Relaxed structures from a DFT study of Al on Y's site next to Zr on Y's site in Y2O3 (Ia-3)

They can include metastable forms, forms that only their symmetry keeps from distorting, and reference structures, such as a clean host or a free molecule. Many lattices were held, and may come from another functional. Learned potentials proposed many of the starting structures, and made any amorphous part.

A supercell with the defect (1 Al, 48 O, 30 Y and 1 Zr atoms, charge -1), relaxed in r2SCAN:
80
Lattice="0 10.6089 0 0 0 -10.6089 -10.6089 0 0" pbc="T T T"
Y -5.341 0.025 -10.603
Y -2.662 7.611 -10.607
O -9.147 6.684 -9.601
O -6.815 1.391 -9.511
O -3.876 3.896 -9.519
O -1.499 9.216 -9.535
O -9.571 3.791 -9.279
O -6.372 9.11 -9.255
O -1.026 1.498 -9.192
O -6.698 4.249 -9.167
O -4.267 6.773 -9.25
O -3.946 1.013 -9.106
O -1.376 6.339 -9.101
O -9.239 9.553 -9.091
Y -5.314 2.65 -8.279
Y -0.001 7.946 -8.29
Y -8.272 5.327 -8.019
Y -2.969 5.264 -7.97
Y -7.64 0.02 -7.926
Y -2.3 0.002 -7.948
Y -10.591 2.665 -7.609
Y -5.284 7.959 -7.643
O -6.646 6.366 -6.817
O -3.924 9.567 -6.779
O -9.246 1.057 -6.702
O -4.207 3.788 -6.66
O -1.336 4.243 -6.728
O -9.507 6.815 -6.671
O -6.347 1.494 -6.632
O -1.015 9.13 -6.643
O -9.043 3.93 -6.508
O -3.766 6.686 -6.395
O -6.791 9.239 -6.368
O -1.489 1.378 -6.313
Y -2.615 2.989 -5.25
Y -5.232 5.315 -5.323
Y -7.924 7.649 -5.308
Y -2.635 8.273 -5.294
Y -5.323 10.599 -5.298
Y -0.035 0.036 -5.237
Y -8.007 2.411 -5.233
Y -10.462 5.261 -5.248
O -6.612 3.895 -4.357
O -3.848 1.363 -4.255
O -1.455 6.645 -4.254
O -9.033 9.372 -4.173
O -6.349 6.752 -3.957
O -4.288 9.07 -3.934
O -0.983 3.714 -3.77
O -3.869 4.253 -3.791
O -9.194 6.515 -3.793
O -1.403 9.547 -3.806
O -6.805 0.991 -3.711
O -9.65 1.472 -3.674
Al -9.965 3.217 -3.131
Y -5.291 2.649 -3.005
Y -0.016 7.977 -2.986
Y -7.678 5.188 -2.808
Zr -8.328 0.023 -2.592
Y -2.289 5.276 -2.599
Y -3.026 10.585 -2.61
Y -5.352 7.92 -2.316
O -9.406 4.056 -1.58
O -6.775 9.608 -1.585
O -3.945 6.362 -1.518
O -4.321 1.496 -1.374
O -6.414 3.802 -1.433
O -1.02 6.841 -1.368
O -9.533 9.178 -1.437
O -1.539 0.816 -1.313
O -6.842 6.671 -1.058
O -8.843 1.145 -0.996
O -3.906 9.203 -1.02
O -1.748 4.104 -0.839
Y -0.013 0.046 -0.02
Y -2.626 2.288 -0.029
Y -7.992 2.956 -0.043
Y -0.063 5.227 -0.025
Y -5.316 5.276 -0.035
Y -7.989 8.295 -0.013

A supercell with the defect (1 Al, 48 O, 30 Y and 1 Zr atoms, charge -1), relaxed in HSE06:
80
Lattice="0 10.6089 0 0 0 -10.6089 -10.6089 0 0" pbc="T T T"
Y -5.339 0.026 -10.602
Y -2.664 7.609 -10.606
O -9.151 6.686 -9.598
O -6.811 1.389 -9.511
O -3.885 3.9 -9.514
O -1.495 9.215 -9.534
O -9.569 3.79 -9.282
O -6.371 9.114 -9.254
O -1.026 1.498 -9.192
O -6.701 4.249 -9.17
O -4.263 6.774 -9.246
O -3.945 1.018 -9.109
O -1.379 6.341 -9.1
O -9.237 9.552 -9.092
Y -5.315 2.651 -8.284
Y -0.001 7.948 -8.295
Y -8.276 5.325 -8.021
Y -2.975 5.266 -7.969
Y -7.634 0.02 -7.926
Y -2.297 0.003 -7.95
Y -10.59 2.664 -7.606
Y -5.284 7.958 -7.639
O -6.647 6.366 -6.817
O -3.924 9.565 -6.778
O -9.243 1.059 -6.699
O -4.209 3.791 -6.66
O -1.337 4.24 -6.725
O -9.509 6.813 -6.671
O -6.346 1.488 -6.636
O -1.021 9.135 -6.646
O -9.045 3.932 -6.512
O -3.769 6.685 -6.391
O -6.788 9.237 -6.367
O -1.485 1.378 -6.316
Y -2.615 2.991 -5.252
Y -5.234 5.312 -5.322
Y -7.923 7.643 -5.31
Y -2.634 8.277 -5.293
Y -5.321 10.598 -5.3
Y -0.034 0.035 -5.24
Y -8.004 2.413 -5.234
Y -10.461 5.262 -5.249
O -3.853 1.363 -4.253
O -6.609 3.896 -4.348
O -1.449 6.649 -4.251
O -9.036 9.368 -4.171
O -6.352 6.748 -3.957
O -4.284 9.07 -3.934
O -0.984 3.718 -3.77
O -3.865 4.251 -3.794
O -9.194 6.516 -3.797
O -1.4 9.547 -3.809
O -6.808 0.994 -3.71
O -9.639 1.471 -3.686
Al -9.958 3.223 -3.14
Y -5.29 2.649 -3.005
Y -0.016 7.975 -2.988
Y -7.675 5.189 -2.81
Zr -8.327 0.019 -2.595
Y -2.287 5.275 -2.595
Y -3.03 10.583 -2.608
Y -5.352 7.917 -2.314
O -9.4 4.059 -1.578
O -6.781 9.602 -1.588
O -3.945 6.362 -1.514
O -4.318 1.492 -1.375
O -6.412 3.804 -1.431
O -1.025 6.839 -1.368
O -9.535 9.181 -1.439
O -1.555 0.801 -1.296
O -6.836 6.677 -1.054
O -8.836 1.139 -1.008
O -3.915 9.2 -1.025
O -1.751 4.105 -0.834
Y -0.015 0.045 -0.023
Y -2.627 2.285 -0.028
Y -7.991 2.955 -0.047
Y -0.069 5.224 -0.022
Y -5.319 5.278 -0.032
Y -7.99 8.299 -0.012

A supercell with the defect (1 Al, 48 O, 30 Y and 1 Zr atoms, charge -1), relaxed in PBEsol:
80
Lattice="0 10.6089 0 0 0 -10.6089 -10.6089 0 0" pbc="T T T"
Y -5.338 0.025 -10.602
Y -2.662 7.607 -10.606
O -9.153 6.685 -9.597
O -6.807 1.391 -9.511
O -3.881 3.9 -9.514
O -1.49 9.214 -9.531
O -9.568 3.797 -9.277
O -6.372 9.119 -9.252
O -1.026 1.492 -9.193
O -6.701 4.245 -9.168
O -4.264 6.771 -9.246
O -3.942 1.018 -9.114
O -1.382 6.343 -9.108
O -9.234 9.548 -9.095
Y -5.313 2.65 -8.287
Y 0 7.946 -8.298
Y -8.281 5.323 -8.018
Y -2.979 5.268 -7.97
Y -7.631 0.019 -7.928
Y -2.293 0.001 -7.949
Y -10.592 2.663 -7.604
Y -5.286 7.958 -7.635
O -6.65 6.368 -6.811
O -3.922 9.565 -6.776
O -9.241 1.058 -6.703
O -4.21 3.796 -6.661
O -1.341 4.238 -6.733
O -9.504 6.808 -6.676
O -6.346 1.487 -6.635
O -1.02 9.136 -6.647
O -9.053 3.928 -6.502
O -3.776 6.687 -6.395
O -6.785 9.237 -6.369
O -1.481 1.378 -6.317
Y -2.618 2.994 -5.257
Y -10.469 5.266 -5.255
Y -5.237 5.313 -5.323
Y -7.923 7.641 -5.312
Y -2.636 8.28 -5.294
Y -5.321 10.598 -5.299
Y -0.032 0.032 -5.242
Y -8.004 2.4 -5.236
O -3.853 1.366 -4.254
O -6.618 3.894 -4.348
O -1.451 6.652 -4.251
O -9.039 9.365 -4.167
O -6.354 6.75 -3.955
O -4.285 9.074 -3.933
O -0.99 3.727 -3.785
O -3.872 4.252 -3.799
O -9.196 6.51 -3.807
O -1.402 9.546 -3.814
O -6.801 0.99 -3.715
O -9.635 1.467 -3.693
Al -9.954 3.229 -3.137
Y -5.293 2.647 -3.009
Y -0.016 7.974 -2.992
Y -7.667 5.195 -2.807
Zr -8.328 0.018 -2.589
Y -2.29 5.278 -2.599
Y -3.034 10.582 -2.61
Y -5.35 7.92 -2.309
O -9.39 4.078 -1.569
O -6.773 9.607 -1.578
O -3.944 6.364 -1.509
O -4.316 1.488 -1.378
O -6.413 3.81 -1.431
O -1.026 6.835 -1.371
O -9.528 9.176 -1.435
O -1.554 0.796 -1.296
O -6.829 6.68 -1.054
O -8.851 1.15 -1.003
O -3.91 9.2 -1.024
O -1.745 4.098 -0.847
Y -0.014 0.041 -0.019
Y -2.626 2.279 -0.029
Y -7.99 2.963 -0.044
Y -0.07 5.227 -0.023
Y -5.318 5.279 -0.03
Y -7.987 8.3 -0.009

A supercell with the defect (1 Al, 48 O, 30 Y and 1 Zr atoms, charge -1), relaxed in RPBE:
80
Lattice="0 10.6089 0 0 0 -10.6089 -10.6089 0 0" pbc="T T T"
Y -5.338 0.027 -10.601
Y -2.662 7.613 -10.606
O -9.142 6.682 -9.603
O -6.819 1.389 -9.511
O -3.869 3.898 -9.519
O -1.503 9.223 -9.543
O -9.574 3.785 -9.278
O -4.271 6.78 -9.253
O -6.366 9.105 -9.259
O -1.022 1.507 -9.2
O -6.694 4.253 -9.155
O -3.947 1.01 -9.102
O -1.375 6.339 -9.092
O -9.241 9.559 -9.084
Y -5.313 2.65 -8.277
Y -0.001 7.949 -8.29
Y -2.301 0.003 -7.951
Y -8.272 5.329 -8.016
Y -2.969 5.263 -7.969
Y -7.641 0.02 -7.926
Y -10.591 2.664 -7.609
Y -5.285 7.959 -7.644
O -6.645 6.362 -6.823
O -3.927 9.572 -6.788
O -9.249 1.05 -6.711
O -4.212 3.782 -6.655
O -1.334 4.246 -6.736
O -9.514 6.819 -6.666
O -6.343 1.501 -6.625
O -1.014 9.123 -6.642
O -9.036 3.93 -6.5
O -3.761 6.682 -6.392
O -6.797 9.24 -6.364
O -1.496 1.374 -6.312
Y -2.617 2.987 -5.25
Y -5.235 5.316 -5.322
Y -7.925 7.648 -5.308
Y -2.636 8.271 -5.293
Y -5.322 10.598 -5.298
Y -0.037 0.032 -5.239
Y -8.011 2.405 -5.229
Y -10.464 5.257 -5.246
O -6.624 3.898 -4.358
O -3.841 1.36 -4.258
O -1.462 6.64 -4.26
O -9.025 9.367 -4.18
O -6.347 6.76 -3.958
O -4.291 9.062 -3.937
O -0.998 3.7 -3.769
O -3.878 4.259 -3.784
O -9.198 6.506 -3.785
O -1.401 9.549 -3.801
O -6.797 0.987 -3.704
O -9.659 1.462 -3.68
Al -9.96 3.22 -3.132
Y -5.292 2.649 -3.005
Y -0.019 7.974 -2.985
Y -7.679 5.187 -2.804
Zr -8.326 0.02 -2.592
Y -2.291 5.276 -2.6
Y -3.02 10.59 -2.61
Y -5.351 7.919 -2.315
O -9.404 4.071 -1.569
O -6.766 9.607 -1.59
O -3.948 6.359 -1.524
O -4.319 1.503 -1.371
O -6.409 3.794 -1.426
O -1.017 6.849 -1.364
O -9.538 9.167 -1.431
O -1.518 0.839 -1.34
O -6.849 6.666 -1.052
O -8.844 1.151 -0.998
O -3.893 9.209 -1.017
O -1.747 4.105 -0.841
Y -0.014 0.052 -0.027
Y -2.621 2.291 -0.035
Y -7.991 2.958 -0.039
Y -0.064 5.228 -0.022
Y -5.315 5.276 -0.033
Y -7.988 8.293 -0.011

A supercell with the defect (1 Al, 96 O, 62 Y and 1 Zr atoms, charge -1), relaxed in r2SCAN:
160
Lattice="0 -10.6089 -10.6089 -10.6089 10.6089 0 10.6089 0 -10.6089" pbc="T T T"
O 6.734 -6.711 -20.129
O 9.582 -9.116 -19.807
O 1.386 -1.066 -19.711
Y 7.619 -5.327 -18.596
Y -2.314 -0.006 -18.565
Y 5.33 -2.643 -18.249
Y 0 2.649 -18.211
O 9.239 -6.347 -17.402
O 3.967 -4.241 -17.434
O 1.382 1.044 -17.405
O 6.376 -6.804 -17.286
O 1.093 -3.812 -17.291
O -1.045 -1.501 -17.278
O 6.839 -3.911 -16.998
O 3.834 -1.365 -16.984
O -1.498 1.375 -16.944
Y 7.961 -7.615 -15.911
Y 0.145 -5.357 -15.853
Y 5.361 -5.284 -15.933
Y 2.678 -2.967 -15.924
Y -2.637 -2.339 -15.901
Y 0 0.001 -15.913
Y 2.653 2.31 -15.912
O 3.993 -6.717 -14.958
O -1.456 -3.964 -14.868
O 9.118 -3.925 -14.871
O 1.509 -1.336 -14.887
O -3.848 1.371 -14.867
O 4.258 -3.856 -14.556
O -4.26 -1.5 -14.53
O 6.319 -1.53 -14.545
O 1.038 1.507 -14.535
O -1.028 3.818 -14.535
O 6.726 -6.353 -14.406
O 1.415 -4.13 -14.403
O -1.388 -1.036 -14.421
O 3.923 1.044 -14.423
O 3.805 -9.621 -14.317
Al 0.637 -7.406 -13.732
Y 5.315 -7.953 -13.611
Y -0.001 -2.641 -13.606
Y 2.928 -5.427 -13.411
Y -3.004 -0.004 -13.262
Y 2.306 0.005 -13.259
Y -2.302 5.31 -13.258
Y -2.294 -5.336 -13.212
Y 7.592 -0.017 -13.22
Y 5.262 -2.69 -12.915
Y -5.311 -2.65 -12.924
Y 0 2.656 -12.916
O 1.198 -6.571 -12.173
O -6.752 -0.987 -12.192
O 6.673 -4.281 -12.098
O -3.934 -4.229 -12.129
O 3.902 -1.06 -12.1
O -1.385 1.045 -12.103
O 1.376 4.274 -12.125
O 4.201 -6.822 -12.019
O -1.018 -3.796 -11.985
O 1.032 -1.473 -11.983
O -4.257 1.505 -11.986
O 6.283 1.481 -11.988
O 4.255 3.825 -12.006
O -1.042 6.828 -11.985
O 3.765 -3.962 -11.662
O 1.487 1.388 -11.653
O -1.496 3.932 -11.653
O 1.773 -9.477 -11.602
O -3.842 -1.365 -11.648
O 6.738 -1.419 -11.632
O -1.755 -6.503 -11.444
Y -0.018 -10.565 -10.63
Y 2.614 -7.659 -10.643
Y -0.066 -5.389 -10.63
Y 5.264 -5.313 -10.628
Y -2.643 -3.001 -10.621
Y -7.972 -2.287 -10.615
Y 2.633 -2.331 -10.614
Y -5.321 0.035 -10.619
Y 0.002 0.004 -10.606
Y 5.283 -0.01 -10.595
Y -2.651 2.312 -10.605
Y 7.98 2.285 -10.642
Y 2.655 3.003 -10.618
Y -0.002 5.31 -10.615
Y -2.671 7.613 -10.595
O 1.469 -3.941 -9.566
O -1.502 -1.371 -9.562
O -3.815 3.924 -9.561
O 1.483 6.701 -9.604
O -6.782 1.395 -9.539
O 3.78 1.377 -9.543
O -1.486 9.211 -9.543
O -4.255 -3.816 -9.255
O -6.34 -1.484 -9.271
O 1.029 3.815 -9.277
O 1.05 -6.82 -9.233
O 4.232 -1.502 -9.212
O -1.043 1.503 -9.225
O -4.274 6.778 -9.223
O -1.38 -4.251 -9.11
O 1.365 -1.03 -9.102
O -3.928 1.037 -9.124
O 6.666 1.019 -9.101
O -6.697 4.251 -9.13
O 3.924 4.263 -9.147
O -1.379 6.329 -9.11
Y -0.004 -2.657 -8.304
Y 5.296 2.644 -8.285
Y -5.305 2.66 -8.296
Y 0.001 7.953 -8.289
Y 2.3 -5.306 -7.974
Y -7.613 0.005 -7.962
Y 2.341 5.332 -8
Y -2.293 0.011 -7.948
Y 2.974 0.016 -7.92
Y -2.978 5.288 -7.937
Y 0.017 2.669 -7.618
Y -5.309 7.951 -7.612
O -3.91 -1.031 -6.801
O -6.692 6.347 -6.787
O -3.938 9.557 -6.774
O 1.047 -3.795 -6.672
O -1.016 -1.466 -6.659
O 1.362 1.055 -6.704
O -6.346 1.501 -6.676
O -4.239 3.797 -6.665
O -1.346 4.246 -6.734
O 4.263 1.486 -6.641
O 1.563 3.922 -6.508
O 3.796 -1.383 -6.336
O -1.483 1.386 -6.325
O -9.111 3.936 -6.344
O -3.812 6.673 -6.348
Y 0.001 -5.299 -5.307
Y -2.651 -2.302 -5.306
Y -5.296 0.002 -5.302
Y 5.274 -0.011 -5.298
Y -2.62 2.994 -5.25
Y -5.294 5.295 -5.302
Y -7.951 7.621 -5.297
Y -0.034 0.036 -5.239
Y 2.597 2.409 -5.23
O -3.812 1.372 -4.262
O -6.798 3.933 -4.266
O 1.563 -1.278 -4.161
O -6.345 6.8 -3.934
O -1.392 -1.066 -3.807
O -0.993 3.703 -3.766
O -3.912 4.26 -3.806
O -9.23 6.386 -3.81
O 0.962 1.454 -3.67
Y -0.012 -2.641 -2.99
Y -5.302 2.646 -3
Y -7.609 5.314 -2.652
Zr 2.28 0.019 -2.593
O -9.524 9.157 -1.44
O -1.53 0.826 -1.318
O -6.799 6.705 -1.046
Y -5.275 5.283 -0.014
